Relaxed point defects in AgAlZn6Te2S6 (Fmm2)

Each is one defect in a periodic cell, named by the atoms that it adds and removes. Nearby atoms may have rearranged, and its site needn't be the most stable one. Unless it was free, the lattice is the bulk crystal's, which may come from another functional.

Te in place of one Al atom (Ag3Al2S18Te7Zn18, charge +2, atomic moments summing to 0.7 μB), relaxed in r2SCAN:
48
Lattice="0 7.9539 -5.5851 0 7.9539 5.5851 11.9898 0 -5.5851" pbc="T T T"
S 9.851 7.951 -9.737
Zn 9.674 5.935 -8.533
Zn 9.672 9.968 -8.538
S 7.992 5.919 -7.013
S 7.995 9.999 -7.013
Ag 0 7.95 -5.561
Zn 7.956 4.18 -5.513
Ag 7.907 7.961 -5.54
Zn 7.965 11.738 -5.511
Al 4.002 7.955 -5.383
Te 11.98 7.971 -5.365
S 5.991 3.98 -4.208
S 9.98 3.973 -4.243
S 5.997 11.93 -4.21
S 9.985 11.93 -4.235
S 2.132 7.954 -4.146
S 5.829 7.957 -4.096
S 9.914 7.943 -3.976
Zn 6.212 2.041 -2.87
Zn 2.313 5.936 -2.946
Zn 5.777 5.917 -2.879
Zn 2.314 9.971 -2.947
Zn 5.774 9.992 -2.877
Zn 6.209 13.866 -2.87
Zn 10.149 5.818 -2.797
Zn 10.144 10.069 -2.796
Te 0.001 5.769 -1.581
Te 0 10.151 -1.598
S 11.987 5.896 -1.453
S 11.984 10.008 -1.452
Te 4.033 2.032 -1.408
S 3.997 5.922 -1.43
Te 7.961 5.932 -1.413
S 3.994 10.002 -1.426
Te 7.958 9.987 -1.412
Te 4.027 13.885 -1.413
Zn 0.002 3.721 0.138
Zn 4.034 4.184 0.07
Ag 4.082 7.963 0.05
Zn 4.024 11.741 0.078
Zn 0.004 12.182 0.139
Al 7.976 7.957 0.203
S 2.01 3.978 1.344
S 2.004 11.922 1.357
S 6.157 7.956 1.499
S 2.065 7.945 1.604
Zn 1.834 5.82 2.785
Zn 1.841 10.065 2.797

Ag in place of one S atom (Ag4Al3S17Te6Zn18, charge +1), relaxed in r2SCAN:
48
Lattice="0 7.9539 -5.5851 0 7.9539 5.5851 11.9898 0 -5.5851" pbc="T T T"
S 9.819 7.973 -9.667
Zn 9.756 5.902 -8.457
Zn 9.753 10.01 -8.424
S 7.986 5.897 -7.03
Te 11.988 5.88 -7.033
S 7.961 10.012 -7.014
Ag 7.968 7.945 -5.568
Zn 7.984 4.17 -5.514
Zn 7.958 11.762 -5.533
Al 11.989 7.932 -5.416
Al 4 7.971 -5.386
Ag 0.005 7.593 -5.213
S 9.993 11.964 -4.279
S 5.997 3.99 -4.225
S 9.974 3.99 -4.196
S 10.136 7.945 -4.161
S 5.991 11.94 -4.224
S 2.174 7.97 -4.075
S 5.848 7.975 -4.127
Zn 10.16 10.003 -3.041
Zn 6.184 2.054 -2.871
Zn 2.23 5.9 -2.864
Zn 5.781 5.938 -2.896
Zn 10.168 5.951 -2.864
Zn 5.813 10 -2.884
Zn 6.214 13.893 -2.898
Zn 2.238 10.01 -2.834
Te 3.938 2.031 -1.453
S 4.006 5.897 -1.445
Te 7.985 5.961 -1.435
Te 0.003 9.961 -1.446
S 4.037 10.01 -1.437
Te 8.059 9.987 -1.449
Te 4.015 13.918 -1.441
Ag 4.032 7.947 0.015
Zn 4.035 11.764 0.041
Zn 0.005 12.121 0.027
Zn 4.009 4.17 0.072
Zn 0.008 3.905 0.23
Al 7.987 7.973 0.201
S 2.004 11.961 1.308
S 2.023 3.998 1.398
S 1.858 7.947 1.417
S 6.145 7.983 1.467
Zn 1.831 10.001 2.541
Zn 1.824 5.962 2.721
S 0.001 5.937 4.119
Ag 0.003 9.747 4.304

Ag in place of one S atom (Ag4Al3S17Te6Zn18, charge +3), loosely relaxed in r2SCAN:
48
Lattice="0 7.9539 -5.5851 0 7.9539 5.5851 11.9898 0 -5.5851" pbc="T T T"
S 9.847 7.883 -9.64
Zn 9.742 5.843 -8.452
Zn 9.705 9.875 -8.418
S 8.029 5.887 -6.958
Te 11.948 9.928 -6.986
S 7.968 10.01 -6.954
S 11.932 13.767 -7.026
Zn 11.242 3.67 -5.779
Ag 7.998 7.945 -5.551
Zn 7.858 4.151 -5.476
Zn 8.127 11.751 -5.471
Ag 11.913 15.781 -5.505
Al 4.037 7.93 -5.262
Al 11.948 7.962 -5.264
S 5.922 4.013 -4.167
S 10.068 11.891 -4.173
S 9.797 3.931 -4.11
S 2.106 7.848 -4.111
S 10.086 7.904 -4.077
S 5.907 7.993 -4.086
S 6.189 11.967 -4.101
Zn 6.258 2.098 -2.865
Zn 2.271 5.858 -2.912
Zn 5.869 5.984 -2.887
Zn 10.124 9.92 -2.887
Zn 10.134 5.917 -2.847
Zn 5.861 9.974 -2.849
Zn 6.274 13.973 -2.812
Zn 2.232 9.344 -2.406
Te 7.994 5.942 -1.366
S 4.057 6.026 -1.431
S 11.931 9.876 -1.425
Te 8.008 9.961 -1.368
S 4.061 10.087 -1.442
Te 4.027 13.932 -1.403
Te 3.971 2.035 -1.298
Te 0.046 5.908 -1.305
Ag 1.994 3.969 -0.787
Zn 4.748 4.287 -0.186
Ag 4.083 8.071 0.078
Zn 3.986 11.775 0.11
Zn 0.021 12.081 0.111
Al 7.989 7.952 0.267
S 2.003 11.92 1.361
S 6.138 8.009 1.541
S 1.893 8.056 1.471
Zn 1.733 10.037 2.685
Zn 1.765 6.556 3.168

Ag in place of one S atom (Ag4Al3S17Te6Zn18, charge -1), relaxed in r2SCAN:
48
Lattice="0 7.9539 -5.5851 0 7.9539 5.5851 11.9898 0 -5.5851" pbc="T T T"
S 9.788 7.922 -9.593
Zn 9.806 5.829 -8.45
Zn 9.666 9.956 -8.353
S 7.989 5.821 -7.041
S 7.843 10.006 -6.974
Ag 7.89 7.883 -5.614
Zn 7.912 11.808 -5.559
Zn 8.045 4.089 -5.498
Al 11.986 7.693 -5.534
Al 3.975 8.033 -5.356
Ag 11.988 0.533 -5.229
Zn 11.986 3.174 -4.732
S 9.947 11.99 -4.406
S 10.107 7.821 -4.313
S 6.021 3.981 -4.216
S 5.975 11.926 -4.216
S 5.844 8.006 -4.113
S 9.888 4.023 -3.981
S 2.2 7.923 -3.996
Zn 10.662 9.933 -3.426
Zn 2.184 5.823 -2.865
Zn 5.77 5.946 -2.918
Zn 6.225 13.894 -2.914
Zn 6.017 2.062 -2.792
Zn 10.198 6.017 -2.779
Zn 2.324 9.971 -2.773
Zn 5.966 10.007 -2.8
Te 3.705 2.012 -1.497
Ag 0.051 2.454 -1.454
S 4.003 5.821 -1.461
Te 8.29 9.966 -1.506
Te 0.002 5.562 -1.423
Te 7.943 6.025 -1.423
S 11.988 6.181 -1.351
Te 0.006 9.901 -1.421
S 4.144 10.008 -1.39
Te 4.062 13.988 -1.423
Ag 4.112 7.88 -0.032
Zn 4.09 11.815 0.022
Zn 0 12.242 -0.045
Zn 3.954 4.095 0.088
Al 8.004 8.032 0.227
S 2.049 11.989 1.166
S 1.887 7.809 1.258
S 6.144 8.008 1.484
S 2.1 4.036 1.598
Zn 1.326 9.928 2.103
Zn 1.795 6.021 2.812

Ag in place of one S atom (Ag4Al3S17Te6Zn18, charge -3), loosely relaxed in r2SCAN:
48
Lattice="0 7.9539 -5.5851 0 7.9539 5.5851 11.9898 0 -5.5851" pbc="T T T"
S 9.754 7.96 -9.71
Zn 9.831 5.931 -8.433
Zn 9.829 9.985 -8.427
S 11.966 2.123 -7.04
S 7.995 5.876 -7.05
S 7.991 10.034 -7.049
S 11.967 13.789 -7.037
Ag 8.088 7.954 -5.592
Zn 7.982 4.155 -5.499
Zn 7.982 11.749 -5.492
Al 11.971 7.958 -5.425
Al 3.721 7.946 -4.687
S 6.017 3.987 -4.181
S 9.996 3.988 -4.244
S 6.019 11.911 -4.176
S 9.996 11.927 -4.239
S 6.014 7.936 -4.148
S 10.16 7.956 -4.095
Zn 2.914 5.902 -3.451
Ag 1.377 7.98 -3.541
Zn 2.946 10.022 -3.491
Zn 10.184 5.901 -2.865
Zn 5.677 5.979 -2.911
Zn 5.647 9.9 -2.924
Zn 10.179 10.01 -2.863
Zn 6.114 2.036 -2.833
Zn 6.117 13.866 -2.829
Te 0.102 5.984 -1.525
Te 0.099 9.931 -1.526
Te 7.971 5.938 -1.423
Te 7.96 9.964 -1.429
Te 3.981 1.891 -1.345
S 4.017 5.822 -1.322
S 4 10.064 -1.32
Te 3.982 14.01 -1.339
Ag 11.901 7.957 -0.119
Zn 0.02 3.89 0.039
Ag 3.891 7.944 -0.008
Zn 0.02 12.018 0.042
Zn 4.018 4.053 0.082
Zn 4.014 11.834 0.072
Al 7.91 7.955 0.226
S 1.97 4.102 1.348
S 1.977 11.821 1.345
S 1.796 7.958 1.496
S 6.065 7.951 1.479
Zn 1.848 5.94 2.77
Zn 1.847 9.979 2.762

Ag in place of one S atom (Ag4Al3S17Te6Zn18, charge +2, atomic moments summing to 0.6 μB), loosely relaxed in r2SCAN:
48
Lattice="0 7.9539 -5.5851 0 7.9539 5.5851 11.9898 0 -5.5851" pbc="T T T"
S 9.855 7.906 -9.683
Zn 9.715 9.919 -8.456
Zn 9.803 5.874 -8.438
S 8.029 5.89 -6.997
S 7.964 10.005 -6.996
Te 11.952 9.971 -7.042
Zn 11.551 3.71 -5.683
Ag 7.986 7.945 -5.558
Ag 11.943 15.818 -5.554
Zn 7.903 4.143 -5.512
Zn 8.083 11.759 -5.522
Al 4 7.935 -5.352
Al 11.985 7.968 -5.356
S 9.869 3.946 -4.176
S 5.943 3.981 -4.203
S 10.043 11.915 -4.211
S 6.121 11.951 -4.176
S 2.112 7.857 -4.139
S 10.125 7.94 -4.136
S 5.861 7.955 -4.131
Zn 2.244 5.847 -2.866
Zn 5.832 5.943 -2.897
Zn 10.156 5.93 -2.894
Zn 10.161 9.947 -2.903
Zn 5.835 9.97 -2.9
Zn 6.275 13.925 -2.859
Zn 6.187 2.062 -2.846
Zn 2.195 9.678 -2.727
S 11.973 5.844 -1.491
S 4.019 10.053 -1.49
Te 4.038 13.892 -1.457
Te 3.932 2.049 -1.354
Te 0.078 5.901 -1.363
Te 7.999 5.947 -1.422
S 4.035 5.979 -1.449
S 11.952 9.919 -1.45
Te 7.995 9.959 -1.421
Zn 4.432 4.241 -0.087
Ag 4.06 8.033 0.029
Zn 3.989 11.754 0.081
Zn 0.021 12.102 0.09
Al 7.993 7.95 0.226
Ag 1.998 3.971 1.241
S 1.888 8.05 1.437
S 2.006 11.922 1.353
S 6.136 7.987 1.494
Zn 1.763 10.05 2.728
Zn 1.805 6.233 2.852

Ag in place of one S atom (Ag4Al3S17Te6Zn18, charge -2, atomic moments summing to 0.5 μB), loosely relaxed in r2SCAN:
48
Lattice="0 7.9539 -5.5851 0 7.9539 5.5851 11.9898 0 -5.5851" pbc="T T T"
S 9.746 7.954 -9.675
Zn 9.824 5.909 -8.419
Zn 9.824 9.997 -8.418
S 7.989 5.881 -7.038
S 7.987 10.021 -7.038
Ag 7.972 7.95 -5.557
Zn 7.987 4.165 -5.489
Zn 7.983 11.735 -5.487
Al 11.981 7.953 -5.433
Al 3.608 7.966 -4.694
S 6.02 3.99 -4.183
S 10.007 3.984 -4.238
S 6.015 11.913 -4.182
S 10.007 11.923 -4.24
S 5.874 7.953 -4.088
S 10.144 7.953 -4.129
Ag 1.296 7.975 -3.566
Zn 2.747 5.882 -3.411
Zn 2.78 10.044 -3.404
Zn 10.223 5.91 -2.885
Zn 5.812 5.965 -2.857
Zn 5.802 9.938 -2.851
Zn 10.222 9.997 -2.884
Zn 6.113 2.034 -2.823
Zn 6.115 13.869 -2.824
S 0.014 2.102 -1.459
Te 0.106 5.962 -1.531
Te 0.107 9.94 -1.532
S 0.016 13.799 -1.464
S 4.039 5.833 -1.423
Te 8.031 5.937 -1.403
Te 8.03 9.964 -1.402
S 4.042 10.068 -1.4
Te 3.989 1.885 -1.312
Te 3.993 14.028 -1.313
Ag 11.718 7.947 -0.154
Zn 4.03 4.096 0.038
Ag 3.931 7.942 -0.05
Zn 4.035 11.817 0.038
Zn 0.042 12.043 0.048
Zn 0.042 3.859 0.05
Al 7.913 7.951 0.24
S 2.014 4.145 1.323
S 2.014 11.769 1.32
S 1.828 7.957 1.455
S 6.057 7.952 1.469
Zn 1.887 5.969 2.761
Zn 1.883 9.943 2.759

Ag in place of one Te atom (Ag4Al3S18Te5Zn18, charge +3), loosely relaxed in r2SCAN:
48
Lattice="0 7.9539 -5.5851 0 7.9539 5.5851 11.9898 0 -5.5851" pbc="T T T"
S 9.766 7.979 -9.712
Ag 11.988 8.263 -8.614
Zn 9.675 5.887 -8.419
S 11.981 13.675 -7.098
S 11.988 2.081 -6.997
S 7.956 5.942 -6.984
S 8.044 10.003 -6.951
Zn 7.927 4.193 -5.515
Ag 7.935 7.946 -5.499
Zn 7.962 11.768 -5.474
Al 4.094 7.986 -5.434
Al 11.986 7.601 -4.985
S 5.993 3.981 -4.191
S 9.99 4.015 -4.236
S 5.992 11.933 -4.185
S 10.004 11.95 -4.2
S 2.224 7.986 -4.116
S 5.849 7.985 -4.07
S 10.075 7.991 -4.046
Zn 9.403 2.121 -3.116
Zn 2.586 10.086 -3.11
Zn 5.775 5.927 -2.888
Zn 6.214 13.887 -2.884
Zn 6.235 2.057 -2.828
Zn 2.312 5.887 -2.832
Zn 10.091 5.912 -2.808
Zn 5.756 10.007 -2.832
Zn 10.179 10.04 -2.806
Te 4.028 2.064 -1.427
S 4.033 5.938 -1.4
Te 7.947 5.93 -1.396
Te 0.001 5.992 -1.385
S 3.95 9.996 -1.368
Te 7.968 10.019 -1.425
Te 4.043 13.884 -1.4
Zn 4.065 4.19 0.069
Ag 4.054 7.941 0.086
Zn 4.027 11.765 0.101
Zn 0.006 3.684 0.186
Al 7.888 7.987 0.153
Zn 0.002 12.422 0.345
S 2.004 4.029 1.355
S 1.989 11.944 1.387
S 1.911 7.991 1.536
S 6.136 7.99 1.519
Zn 1.886 5.922 2.786
Zn 1.81 10.036 2.781
Ag 0.002 7.847 5.347

Ag in place of one Te atom (Ag4Al3S18Te5Zn18, charge -1), loosely relaxed in r2SCAN:
48
Lattice="0 7.9539 -5.5851 0 7.9539 5.5851 11.9898 0 -5.5851" pbc="T T T"
S 9.844 7.915 -9.845
Zn 10.193 10.014 -8.752
Zn 9.822 5.998 -8.439
S 8.293 10.016 -7.147
S 7.987 5.96 -7.036
Ag 11.983 9.82 -7.044
S 11.985 2.122 -6.95
S 11.986 13.476 -6.92
Zn 7.943 4.204 -5.549
Ag 8.091 8.045 -5.537
Zn 8.055 11.661 -5.519
Al 4.046 7.926 -5.397
Al 11.988 8.398 -5.042
S 9.976 4.075 -4.359
S 2.139 7.912 -4.254
S 5.973 3.949 -4.232
S 6.015 11.894 -4.232
S 5.883 7.954 -4.119
S 9.953 11.928 -4.112
S 10.107 7.924 -3.902
Zn 1.79 10.014 -3.163
Zn 6.386 2.025 -2.855
Zn 5.772 5.902 -2.892
Zn 2.164 5.99 -2.852
Zn 5.597 9.978 -2.857
Zn 6.214 13.852 -2.895
Zn 10.237 5.821 -2.786
Zn 10.139 10 -2.752
S 3.692 10.013 -1.563
Te 4.134 2.018 -1.413
Te 7.969 5.883 -1.424
S 3.996 5.958 -1.447
Te 0.002 6.32 -1.38
Te 7.859 9.968 -1.419
Te 4.028 13.84 -1.424
Zn 0.001 4.034 -0.044
Zn 4.044 4.205 0.047
Ag 3.901 8.046 0.047
Zn 3.941 11.661 0.058
Al 7.934 7.925 0.186
Zn 0.001 11.607 0.292
S 2.008 4.08 1.232
S 6.103 7.955 1.47
S 2.039 11.917 1.471
S 1.881 7.925 1.681
Zn 1.749 5.826 2.8
Zn 1.846 9.998 2.838
Ag -0.001 7.786 5.411

Ag in place of one Te atom (Ag4Al3S18Te5Zn18, charge -3), loosely relaxed in r2SCAN:
48
Lattice="0 7.9539 -5.5851 0 7.9539 5.5851 11.9898 0 -5.5851" pbc="T T T"
S 9.791 7.919 -9.784
Zn 9.846 5.955 -8.495
Zn 9.762 9.968 -8.218
S 8.003 5.937 -7.064
S 11.985 2.117 -6.96
Te 11.988 6.258 -6.963
S 7.786 10.014 -6.992
S 11.983 13.505 -6.916
Zn 8.029 4.225 -5.523
Ag 8.137 7.974 -5.521
Zn 7.976 11.755 -5.508
Al 4.021 7.923 -5.395
S 9.961 4.028 -4.268
S 6.014 4.007 -4.233
S 2.193 7.914 -4.19
S 9.925 11.933 -4.207
S 5.972 11.962 -4.241
S 5.891 7.954 -4.149
S 10.178 7.929 -4.012
Zn 6.088 2.048 -2.895
Zn 2.138 5.945 -2.907
Zn 5.78 5.934 -2.883
Zn 10.288 5.854 -2.852
Zn 5.899 10.005 -2.911
Zn 10.247 10.004 -2.885
Zn 6.205 13.889 -2.883
Zn 2.23 9.953 -2.613
Ag -0.001 9.73 -1.837
S 3.98 5.933 -1.479
Te 7.991 5.932 -1.47
Te 3.999 13.888 -1.478
Te 3.939 2.025 -1.411
S 4.213 10.016 -1.405
Te 8.054 9.983 -1.413
Ag 0 15.767 -0.087
Zn 0.003 3.979 0.052
Zn 3.953 4.222 0.065
Ag 3.854 7.971 0.06
Zn 0.001 11.309 0.101
Zn 4.018 11.759 0.08
Al 7.956 7.927 0.19
Al 0 8.639 0.321
S 2.026 4.03 1.328
S 6.091 7.958 1.442
S 2.067 11.922 1.381
S 1.813 7.932 1.57
Zn 1.685 5.861 2.728
Zn 1.741 10 2.705

Ag in place of one Te atom (Ag4Al3S18Te5Zn18, charge +2, atomic moments summing to 0.5 μB), relaxed in r2SCAN:
48
Lattice="0 7.9539 -5.5851 0 7.9539 5.5851 11.9898 0 -5.5851" pbc="T T T"
S 9.862 7.953 -9.672
Zn 9.578 10.048 -8.567
Zn 9.732 5.855 -8.443
Ag 11.986 8.67 -7.93
S 7.987 5.904 -7.003
S 8.01 9.984 -6.979
Ag 0.001 7.918 -5.56
Zn 7.961 4.15 -5.524
Ag 7.935 7.925 -5.504
Zn 7.968 11.766 -5.521
Al 11.987 7.94 -5.36
Al 4.001 7.969 -5.389
S 6.002 3.977 -4.206
S 10.006 3.989 -4.213
S 5.999 11.924 -4.205
S 10.001 11.91 -4.25
S 2.124 7.956 -4.082
S 5.817 7.958 -4.092
S 10.129 7.996 -4.148
Zn 2.403 10.053 -2.978
Zn 6.213 2.038 -2.858
Zn 2.266 5.855 -2.854
Zn 5.778 5.916 -2.872
Zn 10.163 5.959 -2.879
Zn 5.771 9.987 -2.864
Zn 10.195 9.989 -2.854
Zn 6.21 13.865 -2.863
S 11.983 5.846 -1.481
Te 4.001 2.025 -1.431
S -0.001 2.051 -1.426
Te 0.005 5.901 -1.437
S 4.007 5.898 -1.412
Te 7.997 5.948 -1.429
S 3.976 9.991 -1.392
Te 7.991 9.975 -1.436
Te 3.997 13.893 -1.423
Zn 4.032 4.151 0.081
Ag 4.061 7.927 0.079
Zn 4.024 11.763 0.083
Zn 0.001 3.686 0.16
Al 7.978 7.97 0.199
Zn -0.001 12.386 0.264
S 1.983 11.905 1.343
S 1.978 4 1.381
S 1.86 7.99 1.432
S 6.169 7.958 1.504
Zn 1.822 5.964 2.716
Zn 1.793 9.98 2.728

Ag in place of one Te atom (Ag4Al3S18Te5Zn18, charge -2, atomic moments summing to 0.5 μB), loosely relaxed in r2SCAN:
48
Lattice="0 7.9539 -5.5851 0 7.9539 5.5851 11.9898 0 -5.5851" pbc="T T T"
S 9.811 7.906 -9.826
Zn 9.841 5.976 -8.459
Zn 9.973 10.003 -8.549
Ag 11.985 9.729 -7.208
S 7.993 5.95 -7.055
S 8.043 10.013 -7.104
S 11.988 2.126 -6.946
Zn 11.988 4.015 -5.575
Zn 7.977 4.228 -5.529
Ag 8.135 8.015 -5.538
Zn 8.022 11.698 -5.528
Al 4.044 7.918 -5.396
Zn 11.988 11.422 -5.386
Al 11.984 8.513 -5.115
S 9.963 4.064 -4.31
S 5.979 3.984 -4.24
S 2.174 7.918 -4.23
S 6.01 11.924 -4.245
S 9.95 11.922 -4.154
S 5.903 7.949 -4.144
S 10.138 7.924 -3.928
Zn 2.012 10.02 -2.954
Zn 6.221 2.038 -2.878
Zn 5.78 5.921 -2.888
Zn 2.148 5.976 -2.877
Zn 5.764 9.985 -2.88
Zn 6.21 13.871 -2.898
Zn 10.267 5.838 -2.788
Zn 10.183 10.002 -2.792
S 3.989 5.948 -1.467
S 3.944 10.015 -1.517
Te 4.04 2.02 -1.403
Te 7.977 5.911 -1.44
Te 0.004 6.302 -1.371
Te 7.953 9.981 -1.4
Te 4.018 13.859 -1.444
S 0.001 13.485 -1.315
Ag 3.853 8.017 0.045
Zn 4.014 4.22 0.054
Zn 3.973 11.696 0.064
Al 7.933 7.921 0.19
S 2.025 4.073 1.269
S 6.08 7.953 1.447
S 2.038 11.919 1.428
S 1.847 7.926 1.648
Zn 1.717 5.844 2.783
Zn 1.799 10.001 2.784
Ag 0.002 7.802 5.455

Ag in place of one Zn atom (Ag4Al3S18Te6Zn17, charge -1), loosely relaxed in r2SCAN:
48
Lattice="0 7.9539 -5.5851 0 7.9539 5.5851 11.9898 0 -5.5851" pbc="T T T"
Ag 11.952 7.952 -11.149
S 9.837 7.969 -9.681
Zn 9.777 5.927 -8.451
Zn 9.784 9.993 -8.399
S 7.995 5.895 -7.006
Te 11.981 5.98 -7.039
S 7.965 10.014 -7.003
Te 11.963 9.961 -6.99
S 11.988 13.841 -7.025
Zn 8.009 4.151 -5.491
Ag 7.992 7.955 -5.529
Zn 7.987 11.745 -5.484
Zn 11.987 12.085 -5.517
Al 3.977 7.908 -5.374
Al 11.956 7.979 -5.375
S 6.028 4.008 -4.186
S 9.997 3.97 -4.208
S 2.116 7.772 -4.212
S 5.988 11.925 -4.215
S 9.984 11.941 -4.207
S 10.121 7.947 -4.087
S 5.84 7.97 -4.116
Ag 2.274 9.972 -2.961
Zn 2.215 5.864 -2.901
Zn 10.208 5.907 -2.864
Zn 5.803 5.955 -2.864
Zn 10.208 9.995 -2.858
Zn 6.213 13.862 -2.865
Zn 6.178 2.047 -2.849
Zn 5.747 9.995 -2.835
S 4.004 5.901 -1.467
Te 4.008 13.876 -1.461
Te 3.976 2.007 -1.403
S 0.001 2.075 -1.427
Te 8.005 5.944 -1.405
Te 8.006 9.969 -1.426
S 4.116 9.978 -1.29
Zn 0.01 3.849 0.06
Zn 3.979 4.194 0.075
Ag 3.984 7.896 0.083
Zn 4.036 11.753 0.093
Al 7.992 7.969 0.23
S 1.984 4.135 1.27
S 2.003 11.89 1.352
S 1.824 7.982 1.47
S 6.154 7.956 1.501
Zn 1.775 5.947 2.687
Zn 1.78 9.99 2.711

Ag in place of one Al atom (Ag4Al2S18Te6Zn18, charge -2), loosely relaxed in r2SCAN:
48
Lattice="0 7.9539 -5.5851 0 7.9539 5.5851 11.9898 0 -5.5851" pbc="T T T"
S 9.842 7.956 -9.69
Zn 9.836 5.863 -8.466
Zn 9.838 10.046 -8.464
S 8.001 5.898 -7.053
S 8.001 10.011 -7.053
Ag 7.94 7.953 -5.566
Zn 8 4.193 -5.501
Ag 0 7.952 -5.527
Zn 7.999 11.716 -5.502
Al 3.977 7.957 -5.353
Ag 11.983 7.943 -5.212
S 9.987 11.889 -4.25
S 5.992 3.983 -4.218
S 9.987 4.023 -4.249
S 5.991 11.927 -4.219
S 2.141 7.955 -4.102
S 5.829 7.956 -4.102
S 9.861 7.956 -3.972
Zn 6.204 2.043 -2.865
Zn 2.154 5.857 -2.884
Zn 5.782 5.918 -2.868
Zn 10.192 5.98 -2.881
Zn 10.193 9.931 -2.881
Zn 5.781 9.991 -2.868
Zn 2.152 10.051 -2.884
Zn 6.204 13.865 -2.865
Te 0.004 5.92 -1.51
S 3.984 5.897 -1.468
Te 0.004 9.983 -1.501
S 3.983 10.012 -1.469
Te 4.028 2.037 -1.383
Te 7.962 5.921 -1.384
Te 7.964 9.989 -1.386
Te 4.03 13.875 -1.381
Zn 0 3.848 -0.016
Ag 4.048 7.953 0.013
Zn 0 12.061 -0.017
Zn 3.983 4.195 0.087
Zn 3.986 11.714 0.086
Al 8.002 7.956 0.231
S 1.997 4.035 1.339
S 1.998 11.878 1.335
S 6.157 7.955 1.491
S 2.125 7.957 1.598
Zn 1.795 5.991 2.701
Zn 1.794 9.925 2.697
S -0.001 5.925 4.139
S 0 9.984 4.14

Ag in place of one Al atom (Ag4Al2S18Te6Zn18, charge -1, atomic moments summing to 0.7 μB), loosely relaxed in r2SCAN:
48
Lattice="0 7.9539 -5.5851 0 7.9539 5.5851 11.9898 0 -5.5851" pbc="T T T"
S 9.85 7.955 -9.738
Zn 9.797 5.896 -8.499
Zn 9.797 10.011 -8.498
S 11.984 2.105 -7.015
S 8.011 5.909 -7.045
S 8.011 9.999 -7.046
S 11.985 13.803 -7.016
Zn 7.986 4.196 -5.503
Ag 7.945 7.952 -5.543
Zn 7.985 11.712 -5.505
Al 3.996 7.955 -5.367
Ag 11.986 7.951 -5.294
S 5.989 3.98 -4.212
S 9.983 4.024 -4.231
S 5.989 11.929 -4.213
S 9.98 11.887 -4.233
S 2.132 7.955 -4.145
S 5.829 7.955 -4.094
S 9.904 7.957 -3.976
Zn 6.209 2.042 -2.86
Zn 2.192 5.888 -2.917
Zn 5.779 5.917 -2.868
Zn 10.167 5.98 -2.854
Zn 10.165 9.933 -2.854
Zn 2.192 10.019 -2.915
Zn 5.779 9.991 -2.869
Zn 6.209 13.865 -2.86
Te 0.003 5.946 -1.543
S 3.977 5.91 -1.465
Te 0.003 9.963 -1.538
S 3.978 9.999 -1.466
Te 4.03 2.037 -1.384
Te 7.964 5.917 -1.384
Te 7.963 9.995 -1.385
Te 4.029 13.874 -1.385
Ag 4.044 7.953 0.04
Zn 0.002 3.871 0.075
Zn 3.997 4.196 0.078
Zn 3.999 11.712 0.075
Zn 0.002 12.039 0.077
Al 7.979 7.956 0.217
S 2.005 4.035 1.357
S 2.008 11.875 1.355
S 6.155 7.954 1.502
S 2.082 7.957 1.605
Zn 1.818 5.984 2.733
Zn 1.818 9.928 2.735
Ag -0.001 7.954 5.546

Zn in place of one S atom (Ag3Al3S17Te6Zn19, charge +2), relaxed in r2SCAN:
48
Lattice="0 7.9539 -5.5851 0 7.9539 5.5851 11.9898 0 -5.5851" pbc="T T T"
S 9.842 7.968 -9.68
Zn 9.753 5.904 -8.452
Zn 9.747 9.977 -8.4
S 7.986 5.909 -7.033
S 7.957 10.007 -6.999
Ag 7.958 7.944 -5.563
Zn 7.97 4.203 -5.507
Zn 7.944 11.769 -5.539
Al 11.987 7.918 -5.435
Al 3.998 7.955 -5.369
Ag 0.004 7.757 -5.341
S 9.999 11.959 -4.275
S 6.002 3.991 -4.211
S 9.949 3.974 -4.163
S 10.142 7.901 -4.161
S 5.99 11.939 -4.218
S 2.149 7.97 -4.09
S 5.848 7.983 -4.12
Zn 9.927 9.954 -3.171
Zn 6.196 2.051 -2.869
Zn 2.236 5.902 -2.87
Zn 5.777 5.947 -2.9
Zn 5.792 10.001 -2.883
Zn 6.215 13.898 -2.901
Zn 10.156 5.927 -2.816
Zn 2.252 9.984 -2.819
Te 0.006 5.837 -1.453
S 4.002 5.915 -1.452
Te 0.011 9.948 -1.453
Te 3.948 2.031 -1.416
Te 7.969 5.961 -1.429
Zn 11.986 9.81 -1.359
S 4.037 10.008 -1.415
Te 8.039 9.994 -1.418
Te 4.028 13.921 -1.433
Ag 4.039 7.945 0.025
Zn 4.057 11.774 0.043
Zn 0.005 12.104 0.022
Zn 4.027 4.201 0.062
Al 7.988 7.957 0.216
Zn 0.002 4.035 0.396
S 1.999 11.952 1.306
S 2.048 3.978 1.411
S 1.849 7.891 1.419
S 6.144 7.986 1.474
Zn 2.08 9.945 2.396
Zn 1.836 5.919 2.764
S 0.002 5.945 4.142

Zn in place of one S atom (Ag3Al3S17Te6Zn19, charge +4), loosely relaxed in r2SCAN:
48
Lattice="0 7.9539 -5.5851 0 7.9539 5.5851 11.9898 0 -5.5851" pbc="T T T"
S 9.761 7.966 -9.62
Zn 9.768 5.909 -8.448
Zn 9.71 9.977 -8.426
S 11.977 2.111 -7.023
S 8.012 5.911 -7.001
S 7.964 10.045 -6.97
Te 11.979 9.983 -7.039
Zn 11.29 3.913 -5.786
Ag 8.075 7.963 -5.615
Zn 7.867 4.225 -5.465
Zn 8.121 11.78 -5.481
Al 4.274 7.925 -5.274
Al 11.956 8 -5.345
S 10.079 11.928 -4.179
S 6.163 11.984 -4.159
S 5.943 4.045 -4.141
S 9.821 3.998 -4.127
S 2.319 7.886 -4.054
S 10.129 7.941 -4.102
S 6.073 8.008 -4.046
Zn 10.014 9.937 -2.975
Zn 6.31 2.086 -2.932
Zn 10.141 5.958 -2.874
Zn 5.902 10.027 -2.879
Zn 6.281 13.972 -2.879
Zn 2.231 5.691 -2.75
Zn 5.875 6.005 -2.839
Zn 2.3 9.423 -2.33
Te 0.036 5.993 -1.411
S 4.037 6.04 -1.437
Te 8.021 5.971 -1.361
S 4.146 10.132 -1.418
Te 4.083 13.942 -1.403
Te 3.93 2.07 -1.287
Te 8.017 10.023 -1.349
Ag 11.319 7.812 -0.307
Zn 1.616 1.217 -0.171
Zn 4.643 4.309 -0.186
Ag 4.034 8.091 0.034
Zn 4.037 11.813 0.125
Zn 0.015 12.1 0.094
Al 7.924 7.987 0.252
S 2.018 11.973 1.309
S 1.882 8.079 1.437
S 6.076 8.026 1.511
Zn 1.785 10.099 2.554
Zn 1.842 6.548 3.103
S 0.004 5.812 4.075
